Relaxed structures: amorphous H40Si37B18C5 at 2.195 g/cm³

A learned potential made each cell by melting and quenching, and DFT then relaxed it at 0 K.

A cell of the glass, at a fixed density (B25C7H55Si51), relaxed in r2SCAN+rVV10:
138
Lattice="11.1697 0 0 0 11.1697 0 0 0 11.1697" pbc="T T T"
Si 6.591 0.309 0.023
H 2.304 7.832 0.114
Si 10.504 0.521 0.176
B 4.518 7.11 0.165
B 3.774 5.484 0.252
B 5.587 5.767 0.281
H 5.233 9.496 0.259
H 3.331 1.456 0.373
H 1.171 9.831 0.421
Si 11.105 7.989 0.453
Si 8.819 8.226 0.465
B 1.185 11.047 0.539
Si 0.86 3.214 0.628
Si 0.727 5.456 0.578
H 3.525 10.643 0.728
B 2.832 0.444 0.768
B 2.995 7.126 0.757
H 6.648 8.025 1.016
H 5.23 3.385 1.076
B 5.859 7.173 1.244
B 4.931 4.518 1.301
Si 9.71 5.92 1.314
C 2.292 5.835 1.508
H 2.857 3.463 1.836
B 3.332 4.554 1.79
B 6.14 5.629 1.893
B 4.233 7.83 1.905
H 4.247 9.016 2.022
B 1.706 0.432 2.143
Si 5.918 0.993 2.134
Si 9.655 1.275 2.198
Si 7.677 2.543 2.234
H 7.229 5.248 2.151
B 2.525 7.165 2.407
Si 0.901 8.267 2.561
Si 0.565 2.169 2.659
Si 8.431 8.813 2.687
Si 3.637 0.771 2.901
B 5.42 6.872 2.887
Si 10.213 4.509 3.042
B 4.619 5.199 2.999
B 2.707 5.593 3.047
B 1.118 10.247 3.039
Si 10.244 10.363 3.041
Si 6.938 10.476 3.344
B 3.85 6.809 3.441
H 3.982 10.606 3.397
Si 10.429 6.894 3.575
H 6.079 7.399 3.725
H 1.959 5.125 3.834
H 4.904 4.511 3.925
Si 8.141 3.958 4.038
H 1.777 9.921 4.075
B 8.678 7.573 4.171
H 2.822 3.42 4.314
H 3.98 9.095 4.361
H 3.747 7.178 4.545
Si 8.731 0.088 4.606
H 6.224 2.936 4.663
Si 3.315 2.115 4.799
Si 0.193 2.907 4.883
Si 7.625 6.103 4.92
Si 0.564 10.67 5.001
H 5.664 0.468 5.339
Si 9.167 2.268 5.279
Si 11.09 5.298 5.351
H 2.023 7.613 5.418
Si 9.159 9.052 5.426
C 4.215 9.412 5.372
Si 5.974 9.996 5.382
H 3.546 10.23 5.648
Si 5.348 2.508 5.804
H 4.657 6.827 5.901
Si 1.477 1.374 6.05
H 3.328 5.102 6.046
H 4.039 8.572 6.03
B 10.955 9.305 6.084
Si 5.897 6.234 6.41
B 6.002 0.762 6.525
Si 1.238 6.931 6.476
H 7.199 0.846 6.618
Si 9.193 5.67 6.651
H 2.191 3.045 6.948
Si 7.446 9.257 7.081
Si 5.766 4.166 7.334
H 2.273 9.498 7.283
Si 2.724 5.348 7.396
B 0.038 8.288 7.434
H 4.027 0.263 7.478
Si 9.51 2.594 7.497
C 5.091 0.265 7.725
H 3.943 9.357 7.734
Si 10.92 10.403 7.686
Si 9.357 7.649 7.819
B 1.104 0.63 7.88
H 2.912 7.983 7.945
Si 7.973 4.213 7.969
C 2.949 9.069 8.022
H 2.196 0.224 8.101
B 2.221 3.54 8.082
H 5.352 10.442 8.092
H 3.732 6.133 8.169
Si 6.276 7.635 8.207
H 4.074 2.391 8.398
Si 0.27 3.406 8.472
H 0.523 8.767 8.473
H 5.193 0.925 8.584
H 5.046 4.243 8.611
H 4.954 8.084 8.635
Si 8.781 10.38 8.586
H 0.761 1.382 8.764
Si 10.451 5.432 8.849
H 6.893 1.762 8.879
C 3.223 2.698 9.002
Si 8.552 1.444 9.243
H 2.147 6.972 9.33
H 2.779 1.775 9.375
C 2.678 9.55 9.408
H 2.97 10.592 9.505
Si 7.968 7.268 9.693
H 1.623 9.516 9.668
H 3.63 3.24 9.857
Si 0.8 6.769 9.867
H 6.077 9.479 9.878
H 5.828 2.724 10.05
B 6.767 1.982 10.117
Si 8.499 5.114 10.06
H 4.651 10.496 10.101
H 3.225 8.985 10.152
H 4.555 7.741 10.347
Si 10.305 2.628 10.425
H 3.279 5.038 10.443
H 6.151 5.428 10.466
C 5.534 10.106 10.584
H 1.895 0.36 10.792
Si 8.665 10.41 10.87
H 1.983 2.714 10.997
Si 8.097 3.182 11.159

A cell of the glass, at a fixed density (B25C7H55Si51), relaxed in r2SCAN+rVV10:
138
Lattice="11.1697 0 0 0 11.1697 0 0 0 11.1697" pbc="T T T"
B 0.156 9.766 0.027
Si 10.7 1.772 0.287
Si 2.509 4.184 0.263
B 9.674 9.333 0.379
H 6.122 0.467 0.519
H 9.458 8.188 0.456
B 8.825 0.873 0.685
H 9.104 3.597 0.66
Si 4.034 9.29 0.82
B 0.626 0.057 0.924
H 7.932 1.626 0.861
Si 6.26 5.789 0.94
Si 3.904 5.854 0.867
B 5.919 8.977 1.125
H 6.4 10.011 1.462
B 8.933 10.433 1.493
Si 2.496 0.271 1.618
B 10.685 9.956 1.621
H 5.962 2.62 1.683
Si 8.98 6.37 1.898
H 4.301 2.172 1.987
Si 8.755 4.077 2.016
Si 0.095 6.51 2.001
H 0.42 2.864 2.227
Si 1.852 3.26 2.231
Si 6.508 3.872 2.197
Si 10.233 0.604 2.279
H 5.92 0.721 2.348
H 8.142 10.071 2.278
B 3.23 1.905 2.408
Si 6.225 7.548 2.515
H 2.768 7.236 2.59
Si 2.684 9.251 2.631
Si 0.498 8.684 2.72
Si 4.156 5.707 3.155
C 6.388 0.675 3.325
H 7.399 1.083 3.274
B 8.036 7.388 3.325
H 8.541 8.467 3.509
H 4.59 9.709 3.563
B 3.01 0.795 3.682
B 3.098 7.487 3.735
H 6.432 10.811 3.659
B 2.657 2.496 3.947
Si 9.939 3.489 3.886
H 1.871 0.187 4.011
H 5.801 1.261 4.028
Si 0.251 5.288 3.957
B 4.827 7.369 4.031
H 8.587 10.414 4.111
H 3.935 0.28 4.173
Si 2.399 4.574 4.271
B 4.001 8.917 4.258
Si 10.814 1.407 4.386
H 3.612 2.998 4.49
Si 6.179 4.155 4.491
H 2.236 7.268 4.531
B 1.628 1.295 4.66
H 5.276 3.085 4.94
Si 8.357 6.394 5.022
Si 0.106 8.82 4.959
H 6.457 8.842 5.122
H 3.378 9.352 5.186
Si 9.4 10.084 5.289
Si 8.314 4.097 5.376
B 5.417 8.29 5.376
H 7.03 0.143 5.521
Si 5.381 6.085 5.635
Si 10.574 6.722 5.56
H 4.235 11.093 5.721
H 1.79 0.956 5.797
H 4.317 2.111 5.918
H 0.667 3.01 5.889
B 9.97 0.707 6.106
Si 3.175 5.507 6.294
H 8.887 1.075 6.447
H 2.818 2.573 6.68
C 4.568 11.027 6.751
Si 6.425 0.134 6.861
H 10.658 0.141 6.948
C 3.829 2.226 6.881
Si 10.969 2.307 6.893
H 6.517 2.6 6.87
Si 1.263 9.185 6.917
Si 8.382 8.863 7.006
H 4.276 10.032 7.091
Si 7.278 6.721 7.165
H 1.598 10.575 7.299
H 4.362 3.002 7.422
Si 9.348 3.821 7.425
Si 2.884 7.571 7.368
Si 5.217 8.097 7.422
Si 10.916 5.579 7.534
C 3.836 0.884 7.579
C 6.698 1.81 7.598
H 2.812 0.552 7.79
H 7.735 1.879 7.916
C 7.32 10.055 7.916
H 5.125 4.577 8.018
Si 1.91 4.698 8.023
Si 10.465 8.508 8.116
H 4.333 0.957 8.546
H 6.096 2.04 8.475
H 7.98 10.672 8.538
Si 1.002 2.745 8.804
B 6.18 9.36 8.769
H 9.913 9.899 8.893
B 5.597 4.748 9.105
Si 7.517 5.234 9.062
H 3.796 9.421 9.061
H 5.388 10.166 9.14
H 9.203 1.198 9.237
Si 1.699 6.656 9.196
H 4.028 2.854 9.3
B 8.742 3.704 9.286
H 0.907 0.356 9.469
Si 10.434 6.737 9.545
H 8.035 2.837 9.698
H 5.503 3.865 9.916
H 6.056 0.723 9.963
Si 2.86 2.342 10.028
Si 5.104 6.452 9.98
H 2.048 9.763 9.962
B 3.22 9.662 10.061
B 10.066 10.166 10.088
B 9.57 0.636 10.21
Si 10.518 3.722 10.201
B 0.149 0.139 10.355
Si 6.511 8.313 10.486
H 7.522 10.346 10.533
Si 3.152 7.57 10.639
Si 3.783 0.316 10.842
Si 8.143 6.666 10.803
C 5.544 0.934 10.899
H 5.538 2.017 11.041
H 0.894 8.855 11.035
B 8.595 10.563 10.957
Si 0.58 5.435 11.162

A cell of the glass, at a fixed density (B25C7H57Si52), relaxed in r2SCAN+rVV10:
141
Lattice="11.2302 0 0 0 11.2302 0 0 0 11.2302" pbc="T T T"
C 3.54 1.128 0.053
B 2.915 7.771 0.095
H 0.447 2.427 0.155
H 3.2 8.922 0.249
Si 0.676 7.41 0.399
H 9.484 0.985 0.581
H 0.032 10.057 0.636
Si 7.51 5.103 0.733
B 3.81 6.373 0.659
Si 6.22 8.843 0.65
H 7.276 0.321 0.822
H 4.596 3.584 0.834
B 0.91 5.363 0.754
B 2.645 5.032 1.044
Si 9.639 7.445 1.041
B 1.052 10.749 0.997
H 3.646 1.307 1.124
Si 0.856 1.474 1.168
Si 5.791 6.628 1.176
Si 8.414 9.341 1.27
Si 6.126 3.397 1.374
H 2.936 4.109 1.747
Si 6.838 1.311 1.807
H 10.67 1.554 1.855
Si 2.362 6.853 1.97
Si 10.389 10.29 2.029
H 2.972 10.714 2.038
H 2.158 9.173 2.121
H 1.787 2.072 2.152
Si 10.869 4.671 2.157
C 1.993 10.243 2.165
Si 8.756 5.456 2.619
Si 5.278 9.461 2.672
H 3.96 1.211 3.048
Si 10.573 2.545 3.057
Si 5.235 0.484 3.218
H 1.763 5.965 3.211
Si 10.994 8.343 3.198
H 1.661 10.47 3.176
Si 8.402 1.855 3.363
Si 7.537 9.106 3.387
Si 5.551 6.339 3.458
Si 3.827 7.876 3.514
Si 5.625 4.055 3.588
H 3.03 2.981 3.687
Si 0.271 6.188 3.769
Si 9.023 7.383 4.041
Si 10.45 0.088 4.236
H 2.576 0.385 4.162
Si 7.834 3.91 4.262
H 1.6 4.087 4.339
H 3.156 5.697 4.278
Si 8.195 11.005 4.551
B 2.319 3.158 4.652
B 0.097 1.916 4.789
H 10.637 2.899 5.092
C 2.299 0.592 5.19
Si 6.185 0.546 5.334
C 1.592 1.93 5.318
Si 11.136 9.394 5.27
Si 4.401 3.295 5.387
H 10.564 1.24 5.532
H 4.273 1.826 5.495
Si 6.528 6.636 5.497
H 1.675 11.002 5.548
Si 2.803 5.111 5.596
Si 3.644 8.482 5.739
H 3.211 0.526 5.782
H 6.457 1.852 5.986
Si 0.829 6.237 6.008
H 8.764 0.958 6.177
Si 8.181 5.14 6.246
Si 9.362 8.254 6.223
H 1.422 2.124 6.372
Si 5.289 9.977 6.465
Si 4.442 6.465 6.601
Si 1.505 8.429 6.586
Si 7.12 8.549 6.593
B 8.923 0.843 7.346
H 10.887 3.871 7.31
Si 10.35 5.252 7.288
H 11.085 2.158 7.364
H 10.959 10.534 7.422
H 1.623 0.512 7.624
H 2.302 3.064 7.551
H 8.334 3.246 7.615
Si 5.25 3.604 7.554
H 3.356 0.861 7.701
H 7.991 9.709 8.017
H 6.455 0.868 8.052
B 10.278 1.655 8.051
H 5.561 2.267 8.064
B 10.194 11.143 8.092
C 2.398 1.001 8.212
B 8.661 2.292 8.245
H 1.911 4.985 8.208
H 4.04 4.064 8.262
Si 6.923 5.084 8.256
Si 10.421 7.72 8.282
B 7.568 0.932 8.431
C 2.151 2.459 8.445
B 8.527 10.71 8.364
B 0.965 8.595 8.477
H 3.05 9.826 8.625
Si 4.496 10.091 8.593
Si 7.147 7.464 8.67
H 1.15 2.659 8.808
Si 4.718 6.417 8.903
H 0.921 9.696 8.927
H 2.438 0.469 9.157
H 2.847 2.835 9.183
H 4.914 0.045 9.316
B 2.031 5.441 9.295
B 10.296 5.777 9.312
H 4.426 1.728 9.444
B 10.718 0.805 9.516
B 9.776 2.295 9.613
Si 1.953 7.378 9.597
B 9.631 10.686 9.717
B 8.082 1.854 9.842
Si 5.373 8.417 9.799
B 7.996 0.092 9.891
H 0.601 0.761 9.884
Si 8.577 4.891 9.869
Si 9.014 7.308 10.035
H 10.282 3.254 10.115
B 0.55 5.745 10.255
H 10.006 9.695 10.256
Si 3.743 4.943 10.435
H 7.115 10.751 10.441
C 4.627 1.816 10.508
H 7.343 2.526 10.475
H 5.926 3.753 10.466
B 9.355 0.934 10.626
H 5.573 1.278 10.65
H 1.579 3.37 10.646
B 1.705 4.526 10.728
B 4.851 3.338 10.824
H 2.568 1.528 10.956
H 3.519 0.046 11.117
H 1.425 10.524 11.104

A cell of the glass, at a fixed density (B25C7H55Si51), relaxed in r2SCAN+rVV10:
138
Lattice="11.1697 0 0 0 11.1697 0 0 0 11.1697" pbc="T T T"
B 3.996 4.718 0.048
B 2.816 6.074 0.118
Si 0.107 1.681 0.241
H 6.938 3.344 0.22
H 7.266 9.824 0.329
B 3.822 0.37 0.362
B 5.548 0.484 0.43
H 2.804 2.645 0.46
H 7.451 8.079 0.643
Si 0.144 10.552 0.61
Si 0.155 7.092 0.74
B 4.756 10.143 0.777
Si 9.12 6.346 0.958
H 3.087 0.824 1.171
Si 11.096 3.799 1.161
H 6.063 1.115 1.293
H 8.673 9.113 1.447
B 3.423 5.286 1.502
H 6.408 5.284 1.467
H 5.439 7.637 1.521
Si 7.322 3.178 1.636
H 3.335 8.26 1.636
Si 3.251 3.259 1.728
Si 8.584 1.212 1.766
Si 1.469 5.437 1.767
H 4.779 9.749 1.89
Si 0.504 8.862 2.154
Si 9.48 10.129 2.162
H 6.634 9.948 2.379
B 6.241 5.806 2.54
C 5.459 7.137 2.481
Si 8.302 5.021 2.673
B 4.387 5.972 2.722
Si 2.718 9.096 2.66
Si 10.771 1.627 2.781
Si 5.311 3.121 2.762
H 8.042 7.791 2.956
Si 1.87 2.01 3.239
Si 7.107 11.06 3.227
H 5.611 7.85 3.287
Si 10.26 4.003 3.483
C 5.339 4.779 3.575
Si 3.056 0.015 3.658
H 3.577 6.277 3.673
Si 5.148 1.105 3.786
Si 0.727 5.662 3.986
Si 10.551 7.58 3.982
B 8.627 7.921 3.993
B 6.819 5.214 4.068
H 7.44 4.202 4.284
H 5.573 9.866 4.268
H 8.085 1.665 4.358
H 3.199 4.537 4.403
B 4.123 5.326 4.451
Si 8.622 9.886 4.513
Si 10.623 11.093 4.486
H 1.976 6.716 4.602
Si 2.617 8.166 4.702
H 6.929 6.034 4.895
H 8.132 7.392 4.932
H 5.324 8.01 5.109
Si 0.654 9.279 5.222
H 4.956 1.48 5.316
B 7.854 2.226 5.414
H 6.845 2.87 5.435
Si 2.004 2.452 5.484
Si 9.597 3.136 5.635
Si 5.287 9.544 5.724
C 4.307 6.137 5.812
B 4.267 7.726 5.766
Si 3.402 10.957 6.034
H 6.736 7.147 6.069
Si 11.142 1.444 6.16
B 3.777 1.755 6.178
Si 1.451 4.508 6.333
H 5.219 5.825 6.331
Si 10.52 7.431 6.494
H 4.599 3.758 6.554
H 7.642 4.793 6.574
Si 7.412 9.927 6.593
Si 10.385 5.074 6.705
Si 7.803 0.993 6.941
H 4.35 8.248 6.878
C 4.509 2.808 7.089
Si 3.011 6.022 7.137
B 6.962 6.833 7.209
Si 1.628 9.948 7.211
Si 8.509 8.087 7.449
H 5.498 2.535 7.454
C 7.258 5.29 7.469
H 5.133 0.569 7.733
H 9.086 0.78 7.672
Si 1.4 7.711 7.728
H 6.39 4.7 7.785
H 6.134 7.389 7.895
H 6.952 1.597 7.972
H 3.885 2.992 7.974
Si 0.059 0.194 8.151
H 9.051 3.047 8.204
H 7.997 5.153 8.267
H 3.653 9.06 8.382
H 4.746 5.072 8.566
H 6.561 9.401 8.58
Si 1.498 3.924 8.713
C 3.877 5.713 8.746
B 4.964 0.192 8.826
Si 10.741 5.136 9.02
H 4.269 6.662 9.122
B 4.104 9.793 9.19
Si 1.276 1.716 9.377
H 6.916 3.186 9.405
B 5.834 9.95 9.36
Si 8.368 2.977 9.525
H 6.277 6.747 9.465
Si 3.127 0.399 9.637
Si 0.082 7.319 9.594
H 7.241 0.838 9.697
Si 9.077 8.223 9.656
B 2.944 4.979 9.801
Si 9.935 10.33 9.877
B 6.218 0.348 10.007
H 4.813 2.493 10.152
H 7.026 5.335 10.162
B 4.805 1.314 10.27
H 3.293 3.898 10.372
H 1.937 5.542 10.422
C 6.711 6.358 10.38
B 4.906 9.076 10.574
Si 9.08 1.131 10.678
H 4.912 7.909 10.685
Si 9.487 4.504 10.813
B 3.391 9.931 10.834
H 5.123 4.455 11.008
H 2.968 7.218 11.048
B 7.831 7.318 10.965
B 6.238 10.15 11.047
H 5.914 6.293 11.116
H 2.388 9.346 11.099

A cell of the glass, at a fixed density (B25C7H55Si51), relaxed in r2SCAN+rVV10:
138
Lattice="11.1697 0 0 0 11.1697 0 0 0 11.1697" pbc="T T T"
C 1.295 8.098 0.036
H 0.311 7.618 0.073
Si 1.791 0.938 0.18
Si 8.79 1.728 0.422
Si 4.62 4.441 0.495
Si 0.763 4.748 0.474
Si 8.444 8.414 0.994
Si 3.371 2.517 1.08
Si 6.325 9.888 1.097
Si 10.808 0.761 1.192
B 8.721 6.285 1.318
H 5.094 6.707 1.317
Si 2.005 8.185 1.734
Si 4.045 9.492 1.842
Si 10.416 5.532 1.949
B 5.187 5.681 1.982
Si 9.852 9.995 1.984
H 2.327 6.698 2.063
Si 1.717 3.528 2.185
Si 7.394 1.809 2.277
Si 7.139 5.463 2.3
Si 5.079 1.98 2.511
B 8.141 7.301 2.692
Si 7.789 10.767 2.878
Si 0.273 1.914 3.063
Si 0.279 8.826 3.219
Si 4.049 0.105 3.386
Si 2.464 5.347 3.445
B 10.989 6.807 3.367
Si 7.965 3.644 3.547
Si 10.215 3.785 3.526
B 4.405 5.706 3.552
B 9.5 7.685 3.642
Si 4.433 7.733 3.887
Si 6.701 7.883 3.887
Si 4.714 3.734 4.045
Si 2.032 0.914 4.181
H 10.05 6.628 4.228
H 2.084 7.273 4.272
B 1.112 6.554 4.402
H 9.401 8.473 4.529
H 10.083 10.956 4.524
H 6.62 5.842 4.557
H 10.774 4.39 4.739
B 5.507 6.255 4.837
Si 7.237 9.833 4.973
Si 1.461 9.947 4.971
Si 2.848 2.95 5.164
Si 6.581 3.375 5.321
H 8.616 5.706 5.444
Si 5.207 10.824 5.395
H 0.765 6.705 5.547
Si 1.763 4.936 5.706
B 10.058 10.805 5.711
Si 3.11 8.502 5.755
H 10.298 6.003 5.883
H 10.478 8.224 6.087
H 8.443 1.506 6.212
H 0.079 1.838 6.317
H 10.225 3.594 6.334
H 0.491 4.59 6.319
C 9.279 6.041 6.25
H 8.522 3.42 6.354
B 8.621 10.142 6.381
Si 5.712 1.559 6.523
H 9.057 7.072 6.483
B 0.357 10.426 6.481
B 9.066 0.632 6.713
B 10.787 0.83 6.749
H 2.242 1.409 6.719
Si 5.901 6.784 6.658
H 7.328 7.041 6.694
B 10.242 9.171 6.744
C 9.361 3.717 6.977
Si 2.701 6.549 7.024
Si 4.083 3.184 7.125
Si 4.078 9.994 7.268
Si 6.133 4.178 7.373
C 9.174 5.133 7.436
H 5.308 7.853 7.497
H 3.942 6.099 7.681
H 0.348 6.493 7.729
H 9.458 2.984 7.768
H 0.16 3.974 7.809
B 8.72 9.172 7.797
Si 2.844 0.694 7.858
H 8.204 5.266 7.929
H 5.922 5.672 7.88
H 7.947 8.291 7.889
B 0.492 9.509 7.918
B 8.292 10.874 7.942
B 0.474 0.045 7.993
H 1.527 8.947 8.025
H 9.894 5.434 8.203
C 1.305 6.522 8.249
B 9.909 0.54 8.416
Si 6.645 0.66 8.482
H 0.505 2.432 8.525
H 1.408 0.574 8.645
B 10.223 8.86 8.572
C 0.549 3.502 8.693
H 1.595 3.789 8.734
H 1.409 5.616 8.834
H 7.261 6.631 8.84
H 1.272 7.37 8.911
Si 7.24 2.873 8.95
H 9.81 1.504 9.103
H 10.324 7.8 9.053
Si 3.683 2.371 9.219
H 3.284 7.789 9.152
B 9.2 10.133 9.186
B 10.891 10.329 9.232
Si 4.115 8.988 9.373
H 6.912 9.429 9.396
H 3.399 5.058 9.516
H 4.975 5.859 9.721
H 2.662 3.171 9.903
B 10.885 3.977 9.94
B 7.226 6.816 10.018
H 1.268 1.609 10.149
H 10.927 5.191 10.125
C 4.073 5.515 10.234
Si 8.947 3.6 10.297
H 9.802 6.771 10.331
Si 6.22 8.46 10.26
H 8.694 10.061 10.256
H 0.187 10.462 10.314
Si 5.623 2.677 10.542
H 1.942 7.522 10.554
Si 5.574 0.363 10.655
H 3.604 6.4 10.667
H 8.168 0.653 10.779
H 1.157 9.083 10.766
B 8.761 6.934 10.874
Si 3.45 10.552 10.928
H 0.167 3.349 10.967
H 1.819 5.523 10.996
Si 7.603 5.259 11.125

A cell of the glass, at a fixed density (B25C7H57Si53), relaxed in r2SCAN+rVV10:
142
Lattice="11.2861 0 0 0 11.2861 0 0 0 11.2861" pbc="T T T"
Si 7.14 3.694 0.014
H 9.584 11.017 0.029
Si 0.6 5.636 0.077
H 7.376 8.256 0.337
B 8.451 5.338 0.441
H 9.503 8.948 0.38
H 5.243 10.01 0.432
H 3.85 3.578 0.484
B 6.304 7.754 0.499
B 10.354 0.449 0.582
Si 0.122 3.317 0.65
B 5.012 8.86 0.615
Si 2.084 10.162 0.669
C 10.172 8.199 0.818
H 5.596 1.034 0.932
B 2.383 6.079 0.885
H 3.252 11.041 0.855
B 9.24 3.847 0.98
H 8.256 1.421 1.112
H 11.082 8.738 1.095
H 2.643 1.566 1.191
Si 6.611 5.94 1.203
H 8.434 10.142 1.26
H 6.782 10.709 1.303
B 8.068 2.555 1.432
H 9.663 7.903 1.745
C 7.619 10.4 1.924
Si 1.939 2.608 1.968
Si 3.099 4.625 1.981
C 10.634 0.14 2.072
B 5.56 8.074 2.072
Si 1.546 7.097 2.323
H 10.569 10.358 2.277
H 0.317 0.502 2.42
Si 8.932 5.288 2.423
H 4.485 10.781 2.497
H 7.929 11.245 2.527
B 9.143 3.29 2.593
H 4.933 7.152 2.554
H 9.861 0.599 2.697
Si 5.343 4.67 2.707
H 4.262 1.409 2.82
Si 1.897 9.346 2.825
Si 4.218 9.363 2.767
H 8.236 7.949 2.968
Si 7.137 8.971 2.995
Si 6.885 2.987 3.081
Si 10.813 6.35 3.145
H 6.127 0.019 3.621
Si 5.467 1.324 3.691
H 10.374 9.398 3.714
Si 1.338 1.845 4.019
Si 2.011 5.626 4.036
Si 10.408 2.727 4.102
H 8.162 6.284 4.215
H 8.532 11.129 4.254
H 6.1 7.054 4.507
Si 10.533 8.161 4.49
Si 1.651 10.882 4.628
Si 4.23 4.962 4.749
Si 11.247 4.735 4.924
Si 4.808 9.103 5.028
B 6.898 9.38 4.952
Si 3.055 2.983 5.213
Si 7.472 3.581 5.3
B 8.302 10.571 5.282
Si 3.142 7.27 5.364
H 9.385 7.911 5.374
B 6.314 7.685 5.509
Si 7.862 5.815 5.634
H 7.442 8.37 5.577
Si 4.653 1.455 5.828
H 6.044 0.221 5.859
Si 3.552 10.761 5.948
Si 9.194 2.166 6.023
Si 1.071 8.208 5.954
B 6.873 10.715 6.201
Si 0.163 10.387 6.375
Si 1.096 3.286 6.473
B 4.034 5.905 6.493
B 9.483 10.206 6.456
B 8.41 0.394 6.609
Si 9.882 5.56 6.653
B 5.044 7.356 6.757
B 6.757 6.892 7.022
H 9.253 9.228 7.098
H 6.623 10.164 7.221
Si 6.353 3.491 7.343
Si 0.926 1.113 7.353
H 9.289 11.07 7.438
H 7.756 0.755 7.546
Si 2.903 4.619 7.548
B 5.255 1.905 7.636
Si 0.037 7.022 7.64
H 4.763 8.147 7.598
Si 9.704 3.614 7.846
Si 5.45 5.575 7.874
H 7.594 8.784 7.898
H 10.924 1.263 8.098
H 8.596 7.367 8.12
C 7.563 7.714 8.082
H 2.75 7.991 8.146
H 5.804 1.045 8.242
Si 3.742 10.493 8.253
H 5.173 10.466 8.584
Si 4.002 2.933 8.73
Si 0.86 9.804 8.697
Si 0.532 3.607 8.757
B 2.658 9.008 8.783
Si 2.608 1.109 8.931
Si 1.438 5.722 8.906
Si 7.841 3.17 9.114
H 7.147 7.587 9.079
H 6.876 10.83 9.149
H 7.891 1.701 9.267
H 9.302 8.912 9.319
Si 10.602 8.257 9.43
H 8.628 10.776 9.384
H 5.473 8.687 9.528
H 9.181 5.617 9.72
C 7.666 10.681 9.881
H 10.029 1.745 9.972
Si 4.447 6.209 9.959
B 1.064 2.35 10.191
H 1.883 7.467 10.247
H 8.299 6.999 10.316
H 7.565 9.691 10.319
Si 0.9 0.185 10.376
B 5.176 7.977 10.436
H 5.782 0.759 10.479
B 2.465 6.401 10.523
C 9.037 6.255 10.608
Si 3.191 8.541 10.636
H 7.61 0.14 10.666
B 10.883 1.635 10.81
H 1.946 2.841 10.852
Si 4.915 2.999 10.871
H 4.93 5.23 10.968
B 10.414 7.017 11.036
H 4.189 0.663 11.21
C 5.138 1.196 11.241
H 9.759 3.632 11.187
